Relaxed structures: I-42d MgGeAs2(100) on Fm-3m Rb2TeCl6(111)

2 cells of MgGeAs2(100) on 3 of Rb2TeCl6(111), with [01-1] along [1-21]; the film is strained by +4.5% and −2.8% in the plane and −0.6% along its normal. The learned potential PET-MAD placed the film on the substrate, for up to three pairs of terminations. DFT then relaxed up to 6 Å on each side of the interface, with the rest of the substrate held and the rest of the film rigid, and the same atoms of each slab alone.

The interface (64 As, 72 Cl, 32 Ge, 32 Mg, 24 Rb and 12 Te atoms), relaxed in r2SCAN+rVV10:
236
Lattice="0 12.4236 0 -10.7592 -6.2118 0 0 0 60.48" pbc="T T F"
Cl -8.93 -5.148 7.119
Cl -7.168 -2.104 7.109
Cl -8.995 1.055 7.124
Cl -5.343 1.064 7.119
Cl -1.823 1.055 7.124
Cl -10.754 4.108 7.109
Cl -3.582 4.108 7.109
Cl -5.409 7.267 7.124
Cl -1.757 7.276 7.119
Rb -10.755 -2.07 7.389
Rb -7.168 4.142 7.389
Rb -3.582 10.353 7.389
Te -7.166 0.001 8.527
Te -10.752 6.212 8.527
Te -3.579 6.212 8.527
Cl -10.755 -4.157 10.059
Rb -7.172 -4.141 10.103
Cl -8.948 -1.028 10.058
Cl -5.387 -1.028 10.06
Cl -7.169 2.054 10.059
Rb -3.586 2.071 10.103
Cl -8.973 5.184 10.06
Cl -5.361 5.183 10.058
Cl -1.8 5.184 10.06
Cl -3.583 8.266 10.059
Rb 0 8.282 10.103
Cl -1.775 11.395 10.058
Cl -8.969 -3.104 13
Cl -5.376 -3.104 13
Rb -7.173 0 13.003
Cl -3.586 -0.004 13
Rb 0 0 13.003
Cl -8.963 3.108 13
Cl -5.383 3.108 13
Cl -1.79 3.108 13
Cl -7.173 6.208 13
Rb -3.586 6.212 13.003
Cl 0 6.208 13
Cl -1.796 9.319 13
Te -7.173 -4.141 14.467
Te -3.586 2.071 14.467
Te 0 8.282 14.467
Cl -8.969 -5.178 15.934
Cl -7.173 -2.067 15.934
Rb -3.586 -2.071 15.931
Cl -8.963 1.033 15.934
Cl -5.383 1.033 15.934
Cl -1.79 1.033 15.934
Rb -7.173 4.141 15.931
Cl -3.586 4.145 15.934
Rb 0 4.141 15.931
Cl -5.376 7.245 15.934
Cl -1.796 7.245 15.934
Cl 0 10.357 15.934
Rb -7.173 -4.141 18.86
Cl -8.963 -1.034 18.857
Cl -5.383 -1.034 18.857
Cl -1.79 -1.034 18.857
Cl -7.173 2.067 18.857
Rb -3.586 2.071 18.86
Cl 0 2.067 18.857
Cl -8.969 5.178 18.857
Cl -5.376 5.178 18.857
Cl -1.796 5.178 18.857
Cl -3.586 8.279 18.857
Rb 0 8.282 18.86
Te -3.586 -2.071 20.324
Te -7.173 4.141 20.324
Te 0 4.141 20.324
Cl -8.963 -3.108 21.79
Cl -5.383 -3.108 21.79
Rb -7.173 0 21.788
Cl -3.586 0.004 21.79
Rb 0 0 21.788
Cl -8.969 3.104 21.79
Cl -5.376 3.104 21.79
Cl -1.796 3.104 21.79
Cl -7.173 6.215 21.79
Rb -3.586 6.212 21.788
Cl 0 6.215 21.79
Cl -1.79 9.316 21.79
Cl -8.92 0.963 24.625
Rb -0.074 4.159 24.64
Cl -7.181 -2.067 24.691
Cl -10.621 4.161 24.749
Rb -7.156 4.153 24.719
Cl -3.635 4.21 24.733
Cl -9.054 -5.043 24.836
Cl -5.392 0.983 24.835
Cl -1.827 0.995 24.773
Cl -5.424 7.204 24.782
Cl -1.804 7.224 24.815
Rb -3.683 10.24 24.759
Te -7.312 -0.044 26.217
Te -0.09 -0.032 26.244
Te -3.624 6.118 26.297
Cl -9.235 -1.12 27.406
Cl -7.425 2.136 27.521
Cl -1.874 11.204 27.517
Rb -7.232 -4.131 27.623
Cl -5.426 5.03 27.63
Cl -1.869 4.955 27.591
Cl -3.608 8.395 27.836
Cl -5.533 -1.226 27.9
Rb -3.82 1.822 27.861
Cl -8.97 5.349 27.931
Rb -0.083 8.226 27.908
Cl -0.347 1.86 28.006
Mg -4.381 9.784 29.843
Mg -9.988 -5.752 29.925
As -9.026 -3.542 30.799
As -3.682 -0.389 30.847
As -8.11 -0.262 30.787
As -2.717 2.888 30.949
As -6.926 4.102 30.878
Ge -7.612 1.894 31.011
As -1.487 7.188 30.99
As -10.749 4.504 31.142
As -5.325 7.676 31.128
Ge -2.408 5.075 31.443
Ge -7.356 -4.157 32.405
Ge -1.974 -1.003 32.417
Mg -5.817 -0.417 32.412
Mg -0.385 2.732 32.407
Mg -10.043 0.545 32.504
Mg -4.781 3.556 32.455
Ge -8.736 4.528 32.546
Ge -3.308 7.813 32.518
As -3.675 5.721 33.804
As -6.768 -2.352 33.946
As -1.367 0.796 33.948
As -9.127 2.572 33.949
As -7.942 6.391 33.865
As -2.569 9.598 33.917
As -10.64 -1.464 34.082
As -5.284 1.609 34.09
Mg -9.977 -5.708 35.427
Mg -4.597 -2.603 35.427
Ge -8.626 -1.83 35.428
Ge -3.246 1.276 35.428
Ge -7.276 2.034 35.424
Ge -1.896 5.139 35.424
Mg -5.923 5.91 35.425
Mg -0.544 9.016 35.425
As -7.949 0.102 36.765
As -2.57 3.207 36.765
As -9.141 -3.692 36.901
As -3.762 -0.586 36.901
As -6.759 3.894 36.901
As -1.379 7 36.901
As -10.64 4.758 37.044
As -5.261 7.864 37.044
Ge -7.276 -4.178 38.378
Ge -1.896 -1.072 38.378
Mg -5.923 -0.302 38.379
Mg -9.977 0.503 38.381
Mg -0.544 2.804 38.379
Mg -4.597 3.609 38.381
Ge -8.626 4.381 38.381
Ge -3.246 7.487 38.381
As -7.949 6.313 39.719
As -2.57 9.419 39.719
As -6.759 -2.317 39.855
As -1.379 0.788 39.855
As -9.141 2.52 39.855
As -3.762 5.626 39.855
As -10.64 -1.453 39.998
As -5.261 1.653 39.998
Mg -9.977 -5.708 41.335
Mg -4.597 -2.603 41.335
Ge -8.626 -1.83 41.335
Ge -3.246 1.276 41.335
Ge -7.276 2.034 41.332
Ge -1.896 5.139 41.332
Mg -5.923 5.91 41.333
Mg -0.544 9.016 41.333
As -7.949 0.102 42.672
As -2.57 3.207 42.672
As -9.141 -3.692 42.809
As -3.762 -0.586 42.809
As -6.759 3.894 42.809
As -1.379 7 42.809
As -10.64 4.758 42.952
As -5.261 7.864 42.952
Ge -7.276 -4.178 44.286
Ge -1.896 -1.072 44.286
Mg -5.923 -0.302 44.287
Mg -9.977 0.503 44.289
Mg -0.544 2.804 44.287
Mg -4.597 3.609 44.289
Ge -8.626 4.381 44.289
Ge -3.246 7.487 44.289
As -7.949 6.313 45.626
As -2.57 9.419 45.626
As -6.759 -2.317 45.763
As -1.379 0.788 45.763
As -9.141 2.52 45.763
As -3.762 5.626 45.763
As -10.64 -1.453 45.905
As -5.261 1.653 45.905
Mg -9.977 -5.708 47.243
Mg -4.597 -2.603 47.243
Ge -8.626 -1.83 47.243
Ge -3.246 1.276 47.243
Ge -7.276 2.034 47.24
Ge -1.896 5.139 47.24
Mg -5.923 5.91 47.241
Mg -0.544 9.016 47.241
As -9.258 -3.685 48.623
As -3.878 -0.579 48.623
As -7.904 0.091 48.595
As -2.524 3.197 48.595
As -6.704 3.901 48.781
As -1.324 7.007 48.781
As -10.66 4.744 48.906
As -5.281 7.85 48.906
Ge -7.416 -4.159 50.059
Ge -2.037 -1.054 50.059
Mg -5.885 -0.223 50.316
Mg -9.808 0.594 50.301
Mg -0.506 2.883 50.316
Mg -4.428 3.7 50.301
Ge -8.602 4.345 50.295
Ge -3.222 7.451 50.295
Mg -5.734 6.318 51.523
Mg -0.354 9.424 51.523
As -7.319 -2.234 51.596
As -1.94 0.871 51.596
As -8.263 6.51 51.599
As -2.883 9.616 51.599
As -9.758 -1.684 51.803
As -4.378 1.422 51.803
As -8.753 2.491 51.842
As -3.373 5.597 51.842
Ge -8.785 -3.264 53.311
Ge -3.405 -0.158 53.311

The strained slab of I-42d MgGeAs2(100) alone (64 As, 32 Ge and 32 Mg atoms), relaxed in r2SCAN+rVV10:
128
Lattice="0 12.4236 0 -10.7592 -6.2118 0 0 0 38.4" pbc="T T F"
Ge -8.743 2.671 7.283
Ge -3.32 5.793 7.271
Mg -9.785 6.675 8.406
Mg -4.413 9.782 8.403
As -9.011 -3.406 8.686
As -3.633 -0.301 8.688
As -7.715 1.013 8.691
As -2.333 4.119 8.689
As -7.001 3.383 8.921
As -1.612 6.488 8.939
As -10.684 4.387 8.996
As -5.305 7.493 8.994
Mg -9.87 0.541 10.248
Mg -4.495 3.65 10.242
Ge -7.383 -4.199 10.288
Ge -2.005 -1.095 10.288
Mg -5.788 -0.199 10.274
Mg -0.406 2.907 10.271
Ge -8.697 4.323 10.468
Ge -3.321 7.431 10.469
As -6.773 -2.277 11.742
As -1.394 0.829 11.741
As -7.968 6.3 11.71
As -2.589 9.405 11.711
As -10.635 -1.38 11.948
As -5.255 1.729 11.946
As -9.203 2.483 11.91
As -3.824 5.587 11.908
Mg -9.993 -5.689 13.303
Mg -4.613 -2.583 13.303
Ge -8.642 -1.811 13.303
Ge -3.262 1.295 13.303
Ge -7.292 2.053 13.299
Ge -1.913 5.159 13.299
Mg -5.94 5.929 13.3
Mg -0.56 9.035 13.3
As -7.966 0.121 14.64
As -2.586 3.227 14.64
As -9.158 -3.672 14.776
As -3.778 -0.566 14.776
As -6.775 3.914 14.777
As -1.396 7.02 14.777
As -10.656 4.778 14.919
As -5.277 7.884 14.919
Ge -7.292 -4.159 16.253
Ge -1.913 -1.053 16.253
Mg -5.94 -0.282 16.254
Mg -9.993 0.523 16.256
Mg -0.56 2.824 16.254
Mg -4.613 3.629 16.256
Ge -8.642 4.401 16.257
Ge -3.262 7.507 16.257
As -7.966 6.333 17.594
As -2.586 9.439 17.594
As -6.775 -2.298 17.731
As -1.396 0.808 17.731
As -9.158 2.539 17.73
As -3.778 5.645 17.73
As -10.656 -1.434 17.873
As -5.277 1.672 17.873
Mg -9.993 -5.689 19.21
Mg -4.613 -2.583 19.21
Ge -8.642 -1.811 19.211
Ge -3.262 1.295 19.211
Ge -7.292 2.053 19.207
Ge -1.913 5.159 19.207
Mg -5.94 5.929 19.208
Mg -0.56 9.035 19.208
As -7.966 0.121 20.548
As -2.586 3.227 20.548
As -9.158 -3.672 20.684
As -3.778 -0.566 20.684
As -6.775 3.914 20.685
As -1.396 7.02 20.685
As -10.656 4.778 20.827
As -5.277 7.884 20.827
Ge -7.292 -4.159 22.161
Ge -1.913 -1.053 22.161
Mg -5.94 -0.282 22.162
Mg -9.993 0.523 22.164
Mg -0.56 2.824 22.162
Mg -4.613 3.629 22.164
Ge -8.642 4.401 22.165
Ge -3.262 7.507 22.165
As -7.966 6.333 23.502
As -2.586 9.439 23.502
As -6.775 -2.298 23.639
As -1.396 0.808 23.639
As -9.158 2.539 23.638
As -3.778 5.645 23.638
As -10.656 -1.434 23.781
As -5.277 1.672 23.781
Mg -9.993 -5.689 25.118
Mg -4.613 -2.583 25.118
Ge -8.642 -1.811 25.118
Ge -3.262 1.295 25.118
Ge -7.292 2.053 25.115
Ge -1.913 5.159 25.115
Mg -5.94 5.929 25.116
Mg -0.56 9.035 25.116
As -9.274 -3.665 26.498
As -3.894 -0.559 26.498
As -7.92 0.11 26.47
As -2.541 3.216 26.47
As -6.72 3.92 26.656
As -1.341 7.026 26.656
As -10.677 4.764 26.781
As -5.297 7.87 26.781
Ge -7.432 -4.14 27.935
Ge -2.053 -1.034 27.935
Mg -5.901 -0.203 28.191
Mg -9.824 0.613 28.176
Mg -0.522 2.903 28.191
Mg -4.444 3.719 28.176
Ge -8.618 4.365 28.17
Ge -3.238 7.471 28.17
Mg -5.75 6.337 29.398
Mg -0.37 9.443 29.398
As -7.336 -2.215 29.471
As -1.956 0.891 29.471
As -8.279 6.53 29.475
As -2.9 9.636 29.475
As -9.774 -1.664 29.678
As -4.395 1.442 29.678
As -8.769 2.51 29.718
As -3.389 5.616 29.718
Ge -8.801 -3.244 31.186
Ge -3.421 -0.138 31.186

The interface (64 As, 72 Cl, 32 Ge, 32 Mg, 24 Rb and 12 Te atoms), relaxed in r2SCAN+rVV10:
236
Lattice="0 12.4236 0 -10.7592 -6.2118 0 0 0 60.48" pbc="T T F"
Cl -8.93 -5.148 6.865
Cl -7.168 -2.104 6.854
Cl -8.995 1.055 6.87
Cl -5.343 1.064 6.865
Cl -1.823 1.055 6.87
Cl -10.754 4.108 6.854
Cl -3.582 4.108 6.854
Cl -5.409 7.267 6.87
Cl -1.757 7.276 6.865
Rb -10.755 -2.07 7.135
Rb -7.168 4.142 7.135
Rb -3.582 10.353 7.135
Te -7.166 0.001 8.273
Te -10.752 6.212 8.273
Te -3.579 6.212 8.273
Cl -10.755 -4.157 9.805
Rb -7.172 -4.141 9.849
Cl -8.948 -1.028 9.804
Cl -5.387 -1.028 9.806
Cl -7.169 2.054 9.805
Rb -3.586 2.071 9.849
Cl -8.973 5.184 9.806
Cl -5.361 5.183 9.804
Cl -1.8 5.184 9.806
Cl -3.583 8.266 9.805
Rb 0 8.282 9.849
Cl -1.775 11.395 9.804
Cl -8.969 -3.104 12.746
Cl -5.376 -3.104 12.746
Rb -7.173 0 12.749
Cl -3.586 -0.004 12.746
Rb 0 0 12.749
Cl -8.963 3.108 12.746
Cl -5.383 3.108 12.746
Cl -1.79 3.108 12.746
Cl -7.173 6.208 12.746
Rb -3.586 6.212 12.749
Cl 0 6.208 12.746
Cl -1.796 9.319 12.746
Te -7.173 -4.141 14.213
Te -3.586 2.071 14.213
Te 0 8.282 14.213
Cl -8.969 -5.178 15.68
Cl -7.173 -2.067 15.68
Rb -3.586 -2.071 15.677
Cl -8.963 1.033 15.68
Cl -5.383 1.033 15.68
Cl -1.79 1.033 15.68
Rb -7.173 4.141 15.677
Cl -3.586 4.145 15.68
Rb 0 4.141 15.677
Cl -5.376 7.245 15.68
Cl -1.796 7.245 15.68
Cl 0 10.357 15.68
Rb -7.173 -4.141 18.605
Cl -8.963 -1.034 18.603
Cl -5.383 -1.034 18.603
Cl -1.79 -1.034 18.603
Cl -7.173 2.067 18.603
Rb -3.586 2.071 18.605
Cl 0 2.067 18.603
Cl -8.969 5.178 18.603
Cl -5.376 5.178 18.603
Cl -1.796 5.178 18.603
Cl -3.586 8.279 18.603
Rb 0 8.282 18.605
Te -3.586 -2.071 20.07
Te -7.173 4.141 20.07
Te 0 4.141 20.07
Cl -8.963 -3.108 21.536
Cl -5.383 -3.108 21.536
Rb -7.173 0 21.534
Cl -3.586 0.004 21.536
Rb 0 0 21.534
Cl -8.969 3.104 21.536
Cl -5.376 3.104 21.536
Cl -1.796 3.104 21.536
Cl -7.173 6.215 21.536
Rb -3.586 6.212 21.534
Cl 0 6.215 21.536
Cl -1.79 9.316 21.536
Cl -8.948 1.119 24.223
Cl -3.476 4.057 24.226
Rb -10.419 -1.825 24.32
Cl -1.782 7.201 24.341
Rb -7.18 3.828 24.369
Cl -5.283 7.029 24.378
Rb -3.647 10.17 24.451
Cl -10.724 4.411 24.564
Cl -8.987 -5.153 24.747
Cl -1.723 1.082 24.742
Cl -6.959 -2.375 24.846
Cl -5.576 0.694 24.989
Te -3.492 5.996 25.804
Te -10.75 6.165 26.199
Te -6.91 -0.486 26.628
Rb -10.511 1.826 26.823
Cl -5.356 4.769 26.99
Cl -1.606 4.746 27.13
Cl -3.612 8.115 27.292
Cl -1.808 11.108 27.293
Cl -8.922 4.892 27.359
Rb -6.913 7.862 27.382
Rb -3.605 1.862 27.479
Cl -6.974 1.676 27.915
Cl -0.07 1.732 28.962
Cl -4.162 -1.345 29.745
Cl -7.938 -1.458 29.793
As -6.211 3.873 30.008
As -0.748 6.919 29.976
As -10.571 3.008 30.22
As -5.457 6.203 30.228
Mg -10.12 -4.723 31.173
Mg -5.92 -1.451 31.19
Mg -9.634 -0.594 31.29
Ge -2.866 6.572 31.349
Ge -7.429 7.028 31.518
Ge -8.17 3.39 31.558
Mg -4.608 2.708 31.697
Ge -1.327 10.034 31.862
As -1.078 -0.174 32.669
As -6.482 -3.483 32.773
As -8.624 1.324 32.798
As -3.233 4.58 32.791
As -10.24 -2.625 32.911
As -4.944 0.452 32.946
As -2.484 8.344 32.987
As -7.804 5.201 33.107
Ge -8.252 -2.906 34.306
Ge -2.898 0.199 34.305
Ge -1.46 4.011 34.305
Mg -5.496 4.84 34.302
Mg -0.103 7.9 34.27
Ge -6.859 0.922 34.37
Mg -9.878 5.717 34.443
Mg -4.525 8.846 34.447
As -7.564 -0.989 35.673
As -2.184 2.116 35.673
As -8.755 -4.783 35.809
As -3.376 -1.677 35.809
As -6.373 2.803 35.81
As -0.994 5.909 35.81
As -10.254 3.667 35.952
As -4.875 6.773 35.952
Mg -5.537 -1.393 37.287
Mg -9.591 -0.588 37.289
Mg -0.158 1.713 37.287
Mg -4.211 2.518 37.289
Ge -8.24 3.29 37.29
Ge -2.86 6.396 37.29
Ge -6.89 7.154 37.286
Ge -1.51 10.26 37.286
As -7.564 5.222 38.627
As -2.184 8.328 38.627
As -6.373 -3.408 38.764
As -0.994 -0.303 38.764
As -8.755 1.429 38.763
As -3.376 4.535 38.763
As -10.254 -2.544 38.906
As -4.875 0.562 38.906
Ge -8.24 -2.921 40.243
Ge -2.86 0.185 40.243
Ge -6.89 0.943 40.24
Ge -1.51 4.048 40.24
Mg -5.537 4.819 40.241
Mg -9.591 5.624 40.243
Mg -0.158 7.925 40.241
Mg -4.211 8.73 40.243
As -7.564 -0.989 41.581
As -2.184 2.116 41.581
As -8.755 -4.783 41.717
As -3.376 -1.677 41.717
As -6.373 2.803 41.717
As -0.994 5.909 41.717
As -10.254 3.667 41.86
As -4.875 6.773 41.86
Mg -5.537 -1.393 43.195
Mg -9.591 -0.588 43.197
Mg -0.158 1.713 43.195
Mg -4.211 2.518 43.197
Ge -8.24 3.29 43.197
Ge -2.86 6.396 43.197
Ge -6.89 7.154 43.194
Ge -1.51 10.26 43.194
As -7.564 5.222 44.534
As -2.184 8.328 44.534
As -6.373 -3.408 44.671
As -0.994 -0.303 44.671
As -8.755 1.429 44.671
As -3.376 4.535 44.671
As -10.254 -2.544 44.813
As -4.875 0.562 44.813
Ge -6.89 0.943 46.148
Ge -1.51 4.048 46.148
Mg -5.537 4.819 46.149
Mg -0.158 7.925 46.149
Ge -8.24 -2.921 46.151
Ge -2.86 0.185 46.151
Mg -9.591 5.624 46.151
Mg -4.211 8.73 46.151
As -7.564 -0.989 47.488
As -2.184 2.116 47.488
As -8.755 -4.783 47.625
As -3.376 -1.677 47.625
As -6.373 2.803 47.625
As -0.994 5.909 47.625
As -10.254 3.667 47.767
As -4.875 6.773 47.767
Mg -9.497 -0.367 48.967
Mg -4.117 2.739 48.967
Ge -8.285 3.267 49.136
Ge -2.906 6.373 49.136
Ge -6.874 7.15 49.113
Ge -1.495 10.255 49.113
Mg -5.561 -1.381 49.155
Mg -0.181 1.725 49.155
As -10.127 -2.309 50.466
As -4.748 0.797 50.466
As -7.537 5.189 50.485
As -2.157 8.295 50.485
As -6.434 -3.497 50.699
As -1.054 -0.391 50.699
As -8.637 1.441 50.721
As -3.257 4.547 50.721
Mg -5.612 3.784 51.598
Mg -0.232 6.89 51.598
Mg -9.542 6.196 51.841
Mg -4.162 9.302 51.841
Ge -8.337 -2.702 52.081
Ge -2.957 0.404 52.081
Ge -6.552 1.302 52.078
Ge -1.172 4.408 52.078
As -6.721 -0.758 53.435
As -1.341 2.348 53.435
As -9.68 -4.322 53.603
As -4.301 -1.216 53.603

The strained slab of I-42d MgGeAs2(100) alone (64 As, 32 Ge and 32 Mg atoms), relaxed in r2SCAN+rVV10:
128
Lattice="0 12.4236 0 -10.7592 -6.2118 0 0 0 38.4" pbc="T T F"
As -6.199 3.829 7.34
As -0.819 6.933 7.338
As -10.715 3.036 7.498
As -5.334 6.143 7.5
Ge -7.268 7.094 8.792
Ge -1.888 10.2 8.792
Ge -8.271 3.477 8.854
Ge -2.89 6.583 8.854
Mg -9.96 -0.34 9.062
Mg -4.581 2.767 9.063
Mg -9.886 -4.965 9.303
Mg -4.506 -1.858 9.303
As -6.34 -3.494 10.215
As -0.961 -0.389 10.215
As -8.572 1.461 10.264
As -3.193 4.567 10.264
As -10.144 -2.583 10.421
As -4.764 0.523 10.422
As -7.729 5.294 10.414
As -2.349 8.399 10.415
Ge -8.109 -2.889 11.783
Ge -2.729 0.217 11.783
Ge -6.791 0.914 11.803
Ge -1.411 4.02 11.803
Mg -5.476 4.861 11.76
Mg -0.097 7.967 11.759
Mg -9.727 5.65 11.944
Mg -4.347 8.756 11.944
As -7.456 -0.994 13.155
As -2.076 2.112 13.155
As -8.648 -4.787 13.291
As -3.268 -1.682 13.291
As -6.265 2.799 13.291
As -0.886 5.905 13.291
As -10.146 3.663 13.434
As -4.767 6.769 13.434
Mg -5.43 -1.398 14.769
Mg -9.483 -0.592 14.771
Mg -0.05 1.708 14.769
Mg -4.103 2.514 14.771
Ge -8.132 3.286 14.771
Ge -2.752 6.392 14.771
Ge -6.782 7.15 14.768
Ge -1.403 10.256 14.768
As -7.456 5.218 16.108
As -2.076 8.324 16.108
As -6.265 -3.413 16.245
As -0.886 -0.307 16.245
As -8.648 1.424 16.245
As -3.268 4.53 16.245
As -10.146 -2.549 16.388
As -4.767 0.557 16.388
Ge -8.132 -2.926 17.725
Ge -2.752 0.18 17.725
Ge -6.782 0.938 17.722
Ge -1.403 4.044 17.722
Mg -5.43 4.814 17.723
Mg -9.483 5.62 17.725
Mg -0.05 7.92 17.723
Mg -4.103 8.726 17.725
As -7.456 -0.994 19.062
As -2.076 2.112 19.062
As -8.648 -4.787 19.199
As -3.268 -1.682 19.199
As -6.265 2.799 19.199
As -0.886 5.905 19.199
As -10.146 3.663 19.341
As -4.767 6.769 19.341
Mg -5.43 -1.398 20.677
Mg -9.483 -0.592 20.679
Mg -0.05 1.708 20.677
Mg -4.103 2.514 20.679
Ge -8.132 3.286 20.679
Ge -2.752 6.392 20.679
Ge -6.782 7.15 20.676
Ge -1.403 10.256 20.676
As -7.456 5.218 22.016
As -2.076 8.324 22.016
As -6.265 -3.413 22.153
As -0.886 -0.307 22.153
As -8.648 1.424 22.153
As -3.268 4.53 22.153
As -10.146 -2.549 22.295
As -4.767 0.557 22.295
Ge -8.132 -2.926 23.633
Ge -2.752 0.18 23.633
Ge -6.782 0.938 23.63
Ge -1.403 4.044 23.63
Mg -5.43 4.814 23.631
Mg -9.483 5.62 23.633
Mg -0.05 7.92 23.631
Mg -4.103 8.726 23.633
As -7.456 -0.994 24.97
As -2.076 2.112 24.97
As -8.648 -4.787 25.107
As -3.268 -1.682 25.107
As -6.265 2.799 25.107
As -0.886 5.905 25.107
As -10.146 3.663 25.249
As -4.767 6.769 25.249
Mg -9.389 -0.371 26.448
Mg -4.01 2.735 26.448
Mg -5.453 -1.385 26.637
Mg -0.073 1.721 26.637
Ge -8.178 3.262 26.617
Ge -2.798 6.368 26.617
Ge -6.766 7.145 26.595
Ge -1.387 10.251 26.595
As -10.02 -2.313 27.948
As -4.64 0.793 27.948
As -7.429 5.185 27.967
As -2.049 8.291 27.967
As -6.326 -3.501 28.18
As -0.946 -0.395 28.18
As -8.529 1.436 28.203
As -3.149 4.542 28.203
Mg -5.504 3.78 29.08
Mg -0.125 6.886 29.08
Mg -9.434 6.191 29.323
Mg -4.054 9.297 29.323
Ge -8.229 -2.706 29.562
Ge -2.85 0.4 29.562
Ge -6.444 1.297 29.559
Ge -1.065 4.403 29.559
As -6.613 -0.763 30.917
As -1.233 2.343 30.917
As -9.573 -4.327 31.085
As -4.193 -1.221 31.085
